Relaxed crystal structures

ThTe2I2 (C2/m), relaxed in r2SCAN+D4:
{"group": "C2/m", "cell": {"a": 7.719, "b": 14.445, "c": 8.897, "beta": 124.26}, "sites": [["Th", "4g", 0, 0.1424, 0], ["Te", "4i", 0.2088, 0, 0.3374], ["Te", "4i", 0.7796, 0, 0.1194], ["I", "8j", 0.9823, 0.2912, 0.2524]]}

ThTe2Br2 (C2/m), relaxed in r2SCAN+D4:
{"group": "C2/m", "cell": {"a": 7.359, "b": 14.032, "c": 8.372, "beta": 123.7}, "sites": [["Th", "4g", 0, 0.1479, 0], ["Te", "4i", 0.2188, 0, 0.3546], ["Te", "4i", 0.7696, 0, 0.1264], ["Br", "8j", 0.965, 0.2845, 0.2471]]}

ZnTe4Cl4 (I-4), relaxed in r2SCAN+D4:
{"group": "I-4", "cell": {"a": 11.292, "c": 4.595}, "sites": [["Zn", "2c", 0, 0.5, 0.25], ["Te", "8g", 0.1545, 0.0694, 0.0021], ["Cl", "8g", 0.111, 0.3641, 0.005]]}

WTe2 (P-6m2), relaxed in r2SCAN+D4:
{"group": "P-6m2", "cell": {"a": 3.541, "c": 7.878}, "sites": [["W", "1a", 0, 0, 0], ["Te", "2h", "1/3", "2/3", 0.2283]]}

ThTe2Br2 (P-1), relaxed in r2SCAN+D4:
{"group": "P-1", "cell": {"a": 7.395, "b": 7.895, "c": 8.06, "alpha": 90.25, "beta": 113.67, "gamma": 62.31}, "sites": [["Th", "2i", 0.8504, 0.2958, -0.0002], ["Te", "2i", 0.1845, 0.9184, 0.3433], ["Te", "2i", 0.7618, 0.9687, 0.1237], ["Br", "2i", 0.657, 0.5132, 0.2404], ["Br", "2i", 0.2226, 0.3754, 0.2404]]}

ThTe2Cl2 (P-1), relaxed in r2SCAN+D4:
{"group": "P-1", "cell": {"a": 7.014, "b": 7.763, "c": 8.008, "alpha": 85.45, "beta": 110.54, "gamma": 63.35}, "sites": [["Th", "2i", 0.8501, 0.2974, 0.0002], ["Te", "2i", 0.2106, 0.8952, 0.3422], ["Te", "2i", 0.7696, 0.9508, 0.1539], ["Cl", "2i", 0.6497, 0.5028, 0.2177], ["Cl", "2i", 0.2143, 0.3674, 0.2192]]}

ThCl4 (I41/a), relaxed in r2SCAN+D4:
{"group": "I4_1/a", "origin": 2, "cell": {"a": 6.425, "c": 12.957}, "sites": [["Th", "4a", 0, 0.25, 0.125], ["Cl", "16f", 0.3368, 0.4708, 0.2017]]}

ThTe2BrCl (P-1), relaxed in r2SCAN+D4:
{"group": "P-1", "cell": {"a": 7.271, "b": 7.762, "c": 8.255, "alpha": 102.59, "beta": 123.19, "gamma": 63.27}, "sites": [["Th", "2i", 0.8531, 0.3, -0.0008], ["Te", "2i", 0.2267, 0.987, 0.3576], ["Te", "2i", 0.7717, 0.9923, 0.1296], ["Br", "2i", 0.6843, 0.5566, 0.2526], ["Cl", "2i", 0.2331, 0.4274, 0.2307]]}

ThTe2Br2 (P-1), relaxed in rev-vdW-DF2:
{"group": "P-1", "cell": {"a": 7.385, "b": 7.824, "c": 7.946, "alpha": 90.57, "beta": 114.14, "gamma": 62.21}, "sites": [["Th", "2i", 0.849, 0.2969, -0.0005], ["Te", "2i", 0.1878, 0.9181, 0.3504], ["Te", "2i", 0.7579, 0.9685, 0.1211], ["Br", "2i", 0.6602, 0.5138, 0.2472], ["Br", "2i", 0.2258, 0.3734, 0.2471]]}
